Relaxed structures from a DFT study of Al on Ni's site paired with one Ni vacancy in Al3Ni (Pnma)

They can include metastable forms and reference structures, such as a clean host or a free molecule. Learned potentials proposed many of the starting structures, and made any amorphous part.

A periodic cell (Al97Ni30), relaxed in r2SCAN:
127
Lattice="-13.1669 0 0 -6.5835 -7.3073 -9.5349 6.5835 -7.3073 9.5349" pbc="T T T"
Al -15.351 -6.889 -8.878
Al -8.759 -6.89 -8.904
Al -12.066 -6.89 -7.784
Al -5.434 -6.881 -7.79
Ni -12.319 -9.128 -6.865
Ni -5.724 -9.149 -6.907
Al -9.824 -5.481 -6.758
Al -16.431 -5.481 -6.686
Al -7.703 -7.73 -6.55
Al -14.323 -7.713 -6.495
Al -4.384 -7.712 -5.511
Al -11.024 -7.721 -5.414
Al -6.384 -5.481 -5.264
Al -13.152 -5.481 -5.155
Ni -9.01 -9.137 -5.056
Ni -15.607 -9.14 -5.042
Ni -10.735 -5.481 -4.478
Al -13.242 -9.142 -4.365
Al -6.618 -9.101 -4.37
Al -8.792 -6.928 -4.174
Al -8.792 -4.035 -4.174
Al -15.341 -11.375 -4.128
Al -8.733 -11.374 -4.13
Al -15.419 -6.902 -4.093
Al -15.419 -4.061 -4.093
Al -5.124 -6.974 -3.121
Al -5.124 -3.988 -3.121
Al -12.044 -11.38 -3.022
Al -5.449 -11.373 -3.032
Al -12.097 -6.914 -3.048
Al -12.097 -4.048 -3.048
Al -9.926 -9.156 -2.787
Al -3.331 -9.181 -2.763
Ni -14.076 -5.481 -2.68
Al -7.26 -5.481 -2.675
Ni -12.307 -9.143 -2.113
Ni -5.705 -9.147 -2.111
Ni -12.307 -1.819 -2.113
Ni -5.705 -1.815 -2.111
Al -9.804 -12.788 -1.999
Al -3.235 -12.788 -1.974
Al -9.939 -5.481 -2.038
Al -3.19 -5.481 -1.836
Al -14.281 -10.559 -1.735
Al -7.694 -10.58 -1.726
Al -7.654 -7.815 -1.742
Al -14.291 -7.737 -1.74
Al -14.291 -3.225 -1.74
Al -7.654 -3.147 -1.742
Al -11.009 -7.725 -0.653
Al -11.009 -3.237 -0.653
Al -10.995 -10.553 -0.644
Al -4.427 -10.561 -0.625
Al -4.442 -7.722 -0.604
Al -4.442 -3.24 -0.604
Al -13.114 -12.788 -0.401
Al -6.529 -12.788 -0.393
Al -13.113 -5.481 -0.423
Ni -9.017 -9.14 -0.288
Ni -2.443 -9.137 -0.267
Ni -9.017 -1.822 -0.288
Ni -2.443 -1.825 -0.267
Al -6.501 -5.481 -0.207
Ni -10.737 -12.788 0.232
Ni -10.721 -5.481 0.235
Ni -4.153 -12.788 0.289
Al -6.65 -9.168 0.431
Al -0.063 -9.131 0.396
Ni -4.143 -5.481 0.354
Al -6.65 -1.794 0.431
Al -0.063 -1.831 0.396
Al -2.176 -11.379 0.63
Al -8.745 -6.895 0.61
Al -2.162 -6.905 0.648
Al -8.745 -4.067 0.61
Al -2.162 -4.057 0.648
Al -8.768 -11.38 0.657
Al 1.149 -11.388 1.745
Al 1.128 -6.887 1.722
Al 1.129 -4.075 1.722
Al -5.483 -11.379 1.751
Al -5.437 -6.908 1.817
Al -5.437 -4.054 1.817
Al -9.928 -9.088 1.949
Al -9.928 -1.875 1.949
Al -3.359 -9.127 1.986
Al -3.359 -1.836 1.986
Ni -7.459 -12.788 2.134
Ni -0.855 -12.788 2.094
Ni -7.436 -5.481 2.121
Ni -0.844 -5.481 2.096
Ni 0.859 -9.121 2.628
Ni -5.736 -9.142 2.67
Al -9.807 -5.481 2.774
Al -3.201 -5.481 2.806
Al -7.74 -10.557 3.04
Al -1.119 -10.539 2.984
Al -7.718 -7.718 3.018
Al -1.107 -7.713 3.024
Al -7.718 -3.244 3.018
Al -1.107 -3.249 3.024
Al 2.2 -10.557 4.024
Al -4.44 -10.548 4.121
Al 2.168 -7.716 4.112
Al 2.168 -3.246 4.112
Al -4.413 -7.732 4.155
Al -4.413 -3.23 4.155
Al -6.527 -5.481 4.373
Al 0.067 -5.481 4.357
Ni -9.023 -9.129 4.493
Ni -2.427 -9.133 4.479
Ni -4.14 -5.481 5.04
Ni 2.434 -5.481 5.024
Al -0.035 -9.168 5.165
Al -6.659 -9.127 5.17
Al -8.758 -6.894 5.407
Al -2.149 -6.895 5.404
Al -5.46 -6.889 6.512
Al 1.134 -6.896 6.503
Al -3.343 -9.114 6.748
Al 3.253 -9.088 6.772
Ni -7.443 -5.481 6.875
Ni -0.842 -5.481 6.873
Al -7.698 -7.711 7.8
Al -1.111 -7.689 7.808
Al -4.411 -7.716 8.89
Al 2.156 -7.708 8.91

A periodic cell (Al97Ni30), relaxed in r2SCAN:
127
Lattice="-13.1669 0 0 -6.5835 -7.3073 -9.5349 6.5835 -7.3073 9.5349" pbc="T T T"
Al -15.336 -6.893 -8.884
Al -8.769 -6.9 -8.898
Al -12.051 -6.892 -7.785
Al -5.47 -6.892 -7.799
Ni -5.726 -9.133 -6.884
Ni -12.318 -9.116 -6.848
Al -16.404 -5.481 -6.777
Al -9.827 -5.481 -6.749
Al -14.307 -7.707 -6.488
Al -7.71 -7.721 -6.524
Al -4.376 -7.731 -5.467
Al -11.027 -7.717 -5.402
Al -13.138 -5.481 -5.152
Al -6.529 -5.481 -5.219
Ni -15.591 -9.156 -5.068
Ni -9.031 -9.155 -5.061
Ni -4.172 -5.481 -4.558
Ni -10.74 -5.481 -4.464
Al -13.246 -9.146 -4.358
Al -6.634 -9.134 -4.381
Al -8.799 -6.943 -4.161
Al -8.799 -4.02 -4.161
Al -15.33 -11.377 -4.138
Al -8.731 -11.374 -4.13
Al -15.377 -6.903 -4.085
Al -15.377 -4.06 -4.085
Al -12.06 -11.382 -2.992
Al -5.445 -11.39 -3.05
Al -5.244 -6.974 -3.022
Al -12.106 -6.92 -3.035
Al -12.106 -4.042 -3.035
Al -5.244 -3.988 -3.022
Al -9.946 -9.173 -2.791
Al -3.326 -9.181 -2.793
Ni -14.053 -5.481 -2.638
Al -7.397 -5.481 -2.541
Ni -5.703 -9.174 -2.136
Ni -12.316 -9.143 -2.105
Ni -12.316 -1.819 -2.105
Ni -5.704 -1.789 -2.137
Al -9.803 -12.788 -1.981
Al -3.227 -12.789 -1.978
Al -10 -5.481 -2.017
Al -7.676 -7.878 -1.784
Al -3.234 -5.481 -1.801
Al -7.676 -3.084 -1.784
Al -7.688 -10.596 -1.726
Al -14.303 -10.547 -1.734
Al -14.317 -7.724 -1.725
Al -14.317 -3.238 -1.725
Al -4.421 -10.56 -0.64
Al -11.002 -10.545 -0.624
Al -11.005 -7.724 -0.639
Al -4.444 -7.716 -0.626
Al -11.005 -3.238 -0.639
Al -4.444 -3.246 -0.626
Al -13.123 -12.788 -0.4
Al -6.521 -12.788 -0.395
Al -13.115 -5.481 -0.399
Ni -9.011 -9.142 -0.276
Ni -9.011 -1.821 -0.275
Ni -2.451 -9.125 -0.249
Al -6.29 -5.481 -0.23
Ni -2.451 -1.837 -0.249
Ni -10.735 -12.788 0.263
Ni -4.152 -12.788 0.277
Ni -10.708 -5.481 0.276
Al -6.635 -9.16 0.435
Al -0.07 -9.12 0.403
Al -6.634 -1.803 0.435
Al -0.07 -1.843 0.403
Al -2.185 -11.369 0.637
Al -8.689 -6.871 0.557
Al -8.689 -4.092 0.557
Al -8.753 -11.376 0.651
Al -2.23 -6.881 0.654
Al -2.23 -4.081 0.654
Al -5.467 -11.378 1.75
Al 1.114 -11.377 1.735
Al 1.12 -6.89 1.734
Al 1.12 -4.072 1.734
Al -5.325 -6.917 1.78
Al -5.325 -4.045 1.78
Al -9.921 -9.096 1.965
Al -3.373 -9.119 1.998
Al -9.921 -1.866 1.965
Al -3.373 -1.843 1.998
Ni -7.443 -12.788 2.128
Ni -0.871 -12.788 2.082
Ni -7.342 -5.481 2.069
Ni -0.889 -5.481 2.081
Ni -5.734 -9.153 2.687
Ni 0.857 -9.136 2.651
Al -9.761 -5.481 2.736
Al -3.196 -5.481 2.915
Al -7.723 -10.562 3.046
Al -1.127 -10.548 3.011
Al -7.674 -7.701 2.993
Al -1.113 -7.726 3.011
Al -7.674 -3.261 2.993
Al -1.113 -3.236 3.011
Al -4.443 -10.553 4.133
Al 2.207 -10.539 4.068
Al 2.177 -7.714 4.109
Al 2.178 -3.249 4.109
Al -4.434 -7.72 4.174
Al -4.434 -3.243 4.174
Al 0.064 -5.481 4.341
Al -6.509 -5.481 4.378
Ni -9.007 -9.114 4.467
Ni -2.448 -9.115 4.473
Ni 2.448 -5.481 4.989
Ni -4.14 -5.481 5.116
Al -6.663 -9.124 5.177
Al -0.051 -9.136 5.154
Al -8.746 -6.892 5.397
Al -2.148 -6.895 5.405
Al -5.476 -6.888 6.543
Al 1.139 -6.88 6.485
Al -3.362 -9.096 6.744
Al 3.257 -9.089 6.741
Ni -7.449 -5.481 6.883
Ni -0.841 -5.481 6.866
Al -7.72 -7.722 7.801
Al -1.104 -7.673 7.808
Al -4.419 -7.725 8.911
Al 2.162 -7.709 8.895

A periodic cell (Al97Ni30), relaxed in r2SCAN:
127
Lattice="-13.1669 0 0 -6.5835 -7.3073 -9.5349 6.5835 -7.3073 9.5349" pbc="T T T"
Al -15.343 -6.881 -8.883
Al -8.8 -6.906 -8.918
Al -12.03 -6.889 -7.763
Al -5.465 -6.895 -7.814
Ni -5.73 -9.131 -6.918
Ni -12.313 -9.13 -6.796
Al -16.407 -5.476 -6.766
Al -9.81 -5.468 -6.747
Al -14.305 -7.709 -6.494
Al -7.715 -7.724 -6.538
Al -4.382 -7.731 -5.485
Al -11.004 -7.724 -5.387
Al -13.124 -5.477 -5.164
Al -6.523 -5.498 -5.242
Ni -9.015 -9.151 -5.054
Ni -15.602 -9.143 -5.053
Ni -10.732 -5.482 -4.479
Ni -4.17 -5.485 -4.531
Al -13.241 -9.158 -4.364
Al -6.636 -9.134 -4.378
Al -8.779 -6.941 -4.157
Al -8.784 -4.013 -4.153
Al -15.344 -11.372 -4.129
Al -8.726 -11.383 -4.135
Al -15.368 -6.908 -4.105
Al -15.364 -4.059 -4.125
Al -5.284 -7.009 -3.069
Al -5.248 -3.879 -3.086
Al -12.046 -11.391 -3.011
Al -5.444 -11.382 -3.038
Al -12.094 -6.909 -3.037
Al -12.088 -4.042 -3.043
Al -9.929 -9.172 -2.788
Al -3.332 -9.164 -2.777
Ni -14.053 -5.472 -2.655
Al -7.361 -5.437 -2.584
Ni -5.712 -9.158 -2.114
Ni -12.311 -9.143 -2.118
Ni -12.305 -1.818 -2.107
Al -9.798 -12.793 -1.987
Al -3.246 -12.805 -1.975
Al -9.965 -5.48 -2.028
Al -3.24 -5.471 -1.94
Al -14.304 -3.223 -1.752
Al -14.295 -10.555 -1.741
Al -7.691 -10.586 -1.728
Al -7.677 -7.827 -1.742
Al -14.302 -7.723 -1.734
Al -7.441 -3.046 -1.71
Al -11.002 -10.555 -0.637
Al -4.419 -10.558 -0.631
Al -11.012 -7.727 -0.646
Al -4.423 -7.729 -0.613
Al -10.993 -3.23 -0.649
Al -4.526 -3.226 -0.637
Al -13.119 -12.798 -0.406
Al -6.51 -12.789 -0.389
Al -13.107 -5.47 -0.411
Ni -9.021 -9.148 -0.278
Ni -2.439 -9.137 -0.262
Ni -8.96 -1.82 -0.307
Ni -2.511 -1.821 -0.311
Al -6.472 -5.505 -0.2
Ni -10.735 -12.789 0.265
Ni -4.15 -12.776 0.293
Ni -10.718 -5.477 0.257
Ni -4.135 -5.489 0.314
Al -6.641 -9.158 0.429
Al -0.064 -9.132 0.388
Al -0.09 -1.826 0.378
Al -2.172 -11.37 0.639
Al -8.748 -6.898 0.615
Al -2.158 -6.902 0.649
Al -8.717 -4.083 0.563
Al -2.198 -4.049 0.627
Al -6.647 -1.776 0.551
Al -8.759 -11.373 0.653
Al 1.111 -11.378 1.726
Al 1.127 -6.889 1.731
Al 1.129 -4.064 1.726
Al -5.464 -11.369 1.754
Al -5.414 -6.911 1.816
Al -5.412 -4.053 1.82
Al -9.92 -1.854 1.943
Al -9.927 -9.114 1.972
Al -3.349 -9.127 1.996
Al -3.365 -1.838 1.995
Ni -7.438 -12.789 2.123
Ni -0.869 -12.799 2.067
Ni -7.424 -5.478 2.115
Ni -0.849 -5.47 2.083
Ni 0.86 -9.133 2.617
Ni -5.729 -9.139 2.677
Al -9.805 -5.466 2.763
Al -3.193 -5.487 2.81
Al -7.717 -10.55 3.035
Al -1.115 -10.545 3.017
Al -7.709 -7.717 3.01
Al -1.104 -7.716 3.025
Al -7.72 -3.251 3.009
Al -1.116 -3.245 3.009
Al -4.43 -10.544 4.129
Al 2.175 -10.522 4.078
Al 2.142 -7.726 4.137
Al 2.171 -3.237 4.101
Al -4.404 -7.728 4.161
Al -4.403 -3.242 4.172
Al 0.069 -5.46 4.341
Al -6.515 -5.479 4.37
Ni -9.017 -9.12 4.493
Ni -2.427 -9.122 4.49
Ni -4.137 -5.484 5.047
Ni 2.435 -5.467 5.008
Al -6.65 -9.116 5.172
Al -0.032 -9.124 5.228
Al -8.757 -6.88 5.38
Al -2.136 -6.893 5.405
Al -5.457 -6.891 6.517
Al 1.143 -6.932 6.478
Al -3.303 -9.12 6.766
Al 3.199 -9.085 6.762
Ni -7.453 -5.488 6.876
Ni -0.83 -5.484 6.873
Al -7.714 -7.726 7.776
Al -1.082 -7.659 7.819
Al -4.394 -7.719 8.887
Al 2.058 -7.713 8.872

A periodic cell (Al97Ni30), relaxed in r2SCAN:
127
Lattice="-13.1669 0 0 -6.5835 -7.3073 -9.5349 6.5835 -7.3073 9.5349" pbc="T T T"
Al -15.349 -6.896 -8.883
Al -8.758 -6.893 -8.899
Al -12.054 -6.893 -7.793
Al -5.466 -6.892 -7.798
Ni -12.315 -9.131 -6.87
Ni -5.732 -9.118 -6.867
Al -16.405 -5.481 -6.764
Al -9.826 -5.481 -6.759
Al -14.298 -7.712 -6.495
Al -7.719 -7.716 -6.518
Al -4.38 -7.722 -5.46
Al -11.023 -7.723 -5.418
Al -13.125 -5.481 -5.152
Al -6.518 -5.481 -5.217
Ni -15.605 -9.151 -5.056
Ni -9.02 -9.162 -5.076
Ni -10.736 -5.481 -4.492
Ni -4.154 -5.481 -4.517
Al -13.24 -9.155 -4.372
Al -6.646 -9.118 -4.37
Al -15.332 -11.373 -4.132
Al -8.735 -11.38 -4.143
Al -8.825 -6.956 -4.141
Al -15.353 -6.905 -4.107
Al -15.353 -4.056 -4.107
Al -8.825 -4.006 -4.141
Al -5.287 -6.996 -3.054
Al -5.287 -3.966 -3.054
Al -12.046 -11.392 -3.037
Al -5.468 -11.379 -3.01
Al -12.05 -6.907 -3.011
Al -12.05 -4.056 -3.011
Al -9.939 -9.197 -2.804
Al -3.333 -9.163 -2.779
Ni -14.03 -5.481 -2.644
Al -7.429 -5.481 -2.577
Ni -12.312 -9.163 -2.134
Ni -5.718 -9.155 -2.11
Ni -12.312 -1.799 -2.134
Ni -5.718 -1.807 -2.11
Al -9.809 -12.788 -1.989
Al -3.228 -12.788 -1.98
Al -3.216 -5.481 -1.94
Al -14.289 -7.738 -1.756
Al -10.027 -5.481 -1.838
Al -14.289 -3.224 -1.756
Al -14.288 -10.559 -1.74
Al -7.714 -10.583 -1.727
Al -7.699 -7.848 -1.741
Al -7.699 -3.114 -1.741
Al -11.043 -7.725 -0.66
Al -11.043 -3.237 -0.66
Al -11.01 -10.56 -0.644
Al -4.416 -10.549 -0.627
Al -4.419 -7.727 -0.614
Al -4.419 -3.235 -0.614
Al -13.112 -12.788 -0.405
Al -6.535 -12.788 -0.396
Al -13.009 -5.481 -0.422
Ni -9.04 -9.139 -0.265
Ni -2.425 -9.132 -0.263
Ni -9.04 -1.823 -0.265
Ni -2.425 -1.83 -0.263
Al -6.5 -5.481 -0.216
Ni -10.737 -12.788 0.264
Ni -4.153 -12.788 0.27
Ni -4.133 -5.481 0.306
Al -6.652 -9.153 0.426
Al -0.055 -9.13 0.41
Al -6.652 -1.809 0.425
Al -0.055 -1.832 0.41
Al -2.175 -11.376 0.636
Al -8.804 -6.878 0.596
Al -2.145 -6.887 0.621
Al -8.804 -4.084 0.596
Al -2.145 -4.075 0.621
Al -8.766 -11.373 0.652
Al -5.471 -11.376 1.742
Al 1.117 -11.378 1.736
Al -11.939 -6.896 1.709
Al -11.939 -4.066 1.709
Al -5.436 -6.903 1.792
Al -5.436 -4.059 1.792
Al -9.951 -9.104 1.971
Al -3.349 -9.114 1.988
Ni -0.765 -5.481 2.046
Al -9.951 -1.858 1.971
Al -3.349 -1.849 1.988
Ni -7.447 -12.788 2.121
Ni -0.864 -12.788 2.092
Ni -7.483 -5.481 2.089
Ni 0.851 -9.151 2.668
Ni -5.732 -9.138 2.665
Al -3.167 -5.481 2.779
Al -9.806 -5.481 2.872
Al -7.714 -10.557 3.04
Al -1.136 -10.554 3.017
Al -7.714 -7.726 2.997
Al -1.075 -7.702 3.003
Al -1.075 -3.26 3.003
Al -7.714 -3.236 2.997
Al -4.44 -10.546 4.117
Al 2.204 -10.547 4.075
Al -4.418 -7.721 4.14
Al 2.153 -7.712 4.137
Al -4.418 -3.241 4.14
Al 2.153 -3.25 4.137
Al -6.53 -5.481 4.349
Al 0.077 -5.481 4.362
Ni -9.021 -9.118 4.479
Ni -2.437 -9.107 4.459
Ni -4.139 -5.481 5.008
Ni 2.437 -5.481 5.092
Al -0.062 -9.151 5.165
Al -6.657 -9.114 5.163
Al -8.749 -6.896 5.403
Al -2.152 -6.889 5.392
Al -5.463 -6.878 6.498
Al 1.115 -6.89 6.525
Al -3.355 -9.073 6.731
Al 3.25 -9.106 6.756
Ni -7.442 -5.481 6.872
Ni -0.856 -5.481 6.874
Al -7.705 -7.71 7.795
Al -1.13 -7.686 7.808
Al -4.427 -7.709 8.891
Al 2.167 -7.721 8.908

A periodic cell (Al97Ni30), relaxed in r2SCAN:
127
Lattice="-13.1669 0 0 -6.5835 -7.3073 -9.5349 6.5835 -7.3073 9.5349" pbc="T T T"
Al -15.316 -6.92 -8.864
Al -8.759 -6.894 -8.904
Al -12.064 -6.885 -7.769
Al -5.451 -6.897 -7.81
Ni -12.325 -9.13 -6.873
Ni -5.715 -9.134 -6.898
Al -16.413 -5.464 -6.753
Al -9.826 -5.481 -6.758
Al -14.342 -7.733 -6.526
Al -7.7 -7.726 -6.537
Al -4.36 -7.733 -5.489
Al -11.02 -7.725 -5.416
Al -13.122 -5.481 -5.163
Al -6.503 -5.483 -5.239
Ni -9.018 -9.146 -5.065
Ni -15.589 -9.146 -5.009
Ni -10.727 -5.478 -4.475
Ni -4.166 -5.471 -4.503
Al -13.226 -9.155 -4.377
Al -6.62 -9.136 -4.388
Al -8.791 -6.945 -4.168
Al -8.791 -4.008 -4.188
Al -15.34 -11.381 -4.128
Al -8.734 -11.37 -4.142
Al -15.362 -6.904 -4.104
Al -15.36 -4.054 -4.098
Al -5.279 -7.019 -3.076
Al -12.094 -6.924 -3.052
Al -12.049 -11.377 -3.027
Al -5.451 -11.371 -3.042
Al -12.094 -4.052 -3.042
Al -5.308 -3.929 -3.044
Al -9.937 -9.164 -2.795
Al -3.334 -9.168 -2.761
Ni -14.043 -5.481 -2.652
Al -7.382 -5.463 -2.592
Ni -5.72 -9.158 -2.108
Ni -12.308 -9.145 -2.108
Ni -12.27 -1.818 -2.087
Ni -5.805 -1.808 -2.05
Al -9.798 -12.796 -1.995
Al -3.245 -12.8 -1.981
Al -9.969 -5.479 -2.029
Al -3.235 -5.473 -1.944
Al -14.288 -10.553 -1.742
Al -7.705 -10.584 -1.731
Al -7.69 -7.837 -1.741
Al -14.294 -7.728 -1.734
Al -14.289 -3.231 -1.73
Al -7.856 -3.082 -1.687
Al -10.95 -3.231 -0.659
Al -10.992 -10.565 -0.643
Al -4.422 -10.561 -0.633
Al -11.004 -7.722 -0.65
Al -4.421 -7.725 -0.617
Al -4.43 -3.224 -0.594
Al -13.097 -12.801 -0.408
Al -6.533 -12.801 -0.405
Al -13.089 -5.47 -0.411
Ni -9.022 -9.148 -0.265
Ni -2.433 -9.14 -0.255
Ni -2.437 -1.822 -0.264
Al -6.495 -5.492 -0.199
Ni -10.717 -12.803 0.26
Ni -4.162 -12.795 0.281
Ni -10.709 -5.472 0.258
Ni -4.143 -5.475 0.307
Al -6.641 -9.158 0.427
Al -0.047 -9.136 0.397
Al -6.7 -1.794 0.429
Al -0.038 -1.829 0.392
Al -2.175 -11.388 0.621
Al -8.743 -6.894 0.617
Al -2.159 -6.889 0.634
Al -2.159 -4.062 0.643
Al -8.727 -4.049 0.639
Al -8.752 -11.38 0.654
Al -5.481 -11.373 1.743
Al 1.126 -11.381 1.726
Al 1.137 -6.893 1.73
Al 1.147 -4.064 1.729
Al -5.428 -6.914 1.803
Al -5.435 -4.064 1.819
Al -9.912 -1.841 1.847
Al -9.941 -9.115 1.968
Al -3.367 -9.125 1.983
Al -3.36 -1.836 1.986
Ni -7.452 -12.774 2.146
Ni -0.863 -12.79 2.084
Ni -7.435 -5.498 2.14
Ni -0.842 -5.479 2.102
Ni 0.858 -9.138 2.649
Ni -5.739 -9.14 2.674
Al -9.816 -5.508 2.791
Al -3.205 -5.48 2.804
Al -1.118 -10.543 2.979
Al -7.717 -7.728 3.026
Al -1.102 -7.716 2.994
Al -7.752 -3.229 2.983
Al -1.104 -3.242 3.009
Al -7.724 -10.544 3.05
Al -4.448 -10.551 4.116
Al 2.196 -10.542 4.073
Al -4.422 -7.715 4.146
Al 2.164 -7.715 4.125
Al -4.413 -3.237 4.148
Al 2.193 -3.245 4.097
Al 0.083 -5.469 4.349
Ni -2.442 -9.117 4.413
Al -6.515 -5.484 4.373
Ni -9.022 -9.125 4.523
Ni 2.433 -5.49 5.049
Ni -4.133 -5.483 5.052
Al -6.644 -9.115 5.184
Al -0.063 -9.139 5.154
Al -8.754 -6.893 5.411
Al -2.136 -6.887 5.372
Al -5.465 -6.878 6.523
Al 1.089 -6.908 6.517
Al -3.378 -9.086 6.631
Al 3.215 -9.096 6.785
Ni -7.446 -5.482 6.88
Ni -0.849 -5.47 6.857
Al -7.697 -7.721 7.798
Al -1.225 -7.676 7.824
Al -4.351 -7.731 8.892
Al 2.152 -7.721 8.921

A periodic cell (Al97Ni30), relaxed in r2SCAN:
127
Lattice="-13.1669 0 0 -6.5835 -7.3073 -9.5349 6.5835 -7.3073 9.5349" pbc="T T T"
Al -15.339 -6.895 -8.879
Al -8.74 -6.893 -8.927
Al -12.059 -6.884 -7.794
Al -5.503 -6.908 -7.792
Ni -12.27 -9.134 -6.848
Ni -5.804 -9.134 -6.833
Al -16.416 -5.491 -6.768
Al -9.813 -5.496 -6.761
Al -14.287 -7.72 -6.493
Al -7.804 -7.726 -6.512
Al -4.389 -7.736 -5.456
Al -11.005 -7.715 -5.425
Al -13.113 -5.491 -5.166
Al -6.521 -5.493 -5.241
Ni -15.597 -9.146 -5.053
Ni -10.717 -5.496 -4.477
Ni -4.166 -5.487 -4.521
Al -13.216 -9.159 -4.371
Al -6.683 -9.135 -4.375
Al -8.797 -7.029 -4.151
Al -8.797 -4.024 -4.165
Al -15.335 -11.377 -4.134
Al -8.71 -11.347 -4.106
Al -15.355 -6.909 -4.107
Al -15.354 -4.064 -4.116
Al -12.085 -4.043 -3.055
Al -5.286 -3.956 -3.06
Al -12.029 -11.375 -3.028
Al -5.459 -11.389 -3.013
Al -5.277 -7.005 -3.045
Al -12.08 -6.924 -3.044
Al -9.94 -9.187 -2.866
Al -3.334 -9.168 -2.779
Ni -14.038 -5.481 -2.652
Al -7.399 -5.489 -2.585
Ni -5.723 -9.161 -2.114
Ni -12.309 -9.145 -2.114
Ni -12.306 -1.818 -2.114
Ni -5.72 -1.808 -2.103
Al -9.816 -12.806 -1.972
Al -3.232 -12.791 -1.982
Al -9.993 -5.466 -2.007
Al -3.219 -5.481 -1.94
Al -7.732 -7.877 -1.785
Al -14.285 -3.235 -1.756
Al -14.285 -10.552 -1.748
Al -7.734 -10.581 -1.747
Al -14.294 -7.729 -1.739
Al -7.69 -3.122 -1.73
Al -10.998 -7.731 -0.654
Al -10.993 -10.557 -0.646
Al -4.415 -10.558 -0.634
Al -4.416 -7.729 -0.613
Al -11.017 -3.237 -0.64
Al -4.421 -3.238 -0.615
Al -13.097 -12.778 -0.413
Al -6.52 -12.789 -0.396
Al -13.091 -5.491 -0.414
Ni -2.433 -9.141 -0.268
Ni -2.434 -1.821 -0.326
Ni -9.02 -9.151 -0.239
Al -6.478 -5.453 -0.207
Ni -9.028 -1.817 -0.243
Ni -10.738 -12.799 0.285
Ni -4.143 -12.793 0.281
Ni -10.729 -5.473 0.284
Ni -4.125 -5.475 0.311
Al -6.636 -9.157 0.412
Al -0.053 -9.135 0.394
Al -6.632 -1.807 0.438
Al -0.066 -1.826 0.393
Al -2.174 -11.374 0.625
Al -8.736 -6.888 0.596
Al -2.157 -6.903 0.638
Al -8.746 -4.069 0.613
Al -2.143 -4.056 0.629
Al -8.763 -11.382 0.655
Al -5.473 -11.373 1.737
Al 1.12 -11.371 1.727
Al 1.128 -6.903 1.729
Al -5.428 -6.91 1.789
Al -5.417 -4.067 1.822
Al 1.085 -4.051 1.75
Al -3.364 -1.821 1.885
Al -9.939 -9.111 1.976
Al -3.358 -9.125 1.983
Al -9.969 -1.849 1.983
Ni -7.448 -12.789 2.127
Ni -0.864 -12.777 2.072
Ni -7.432 -5.479 2.12
Ni -0.845 -5.49 2.091
Ni -5.73 -9.138 2.669
Ni 0.85 -9.137 2.654
Al -9.819 -5.477 2.767
Al -3.188 -5.474 2.802
Al -7.716 -10.552 3.034
Al -1.132 -10.543 3
Al -7.712 -7.716 3.005
Al -1.118 -7.715 3.019
Al -7.703 -3.24 3.01
Al -1.224 -3.237 3.054
Al -4.433 -10.555 4.114
Al 2.203 -10.544 4.065
Al -4.407 -7.712 4.142
Al 2.169 -7.714 4.117
Al -4.326 -3.209 4.143
Al 2.165 -3.24 4.132
Al -6.504 -5.469 4.367
Al 0.058 -5.468 4.351
Ni -9.011 -9.123 4.493
Ni -2.438 -9.122 4.483
Ni -4.124 -5.463 5.039
Ni 2.429 -5.477 5.029
Al -6.637 -9.11 5.163
Al -0.052 -9.14 5.161
Al -8.75 -6.882 5.391
Al -2.151 -6.888 5.408
Al -5.449 -6.882 6.508
Al 1.121 -6.897 6.5
Al -3.36 -9.103 6.744
Al 3.246 -9.104 6.756
Ni -7.44 -5.48 6.876
Ni -0.852 -5.497 6.893
Al -7.693 -7.717 7.768
Al -1.121 -7.695 7.819
Al -4.421 -7.713 8.901
Al 2.163 -7.708 8.896
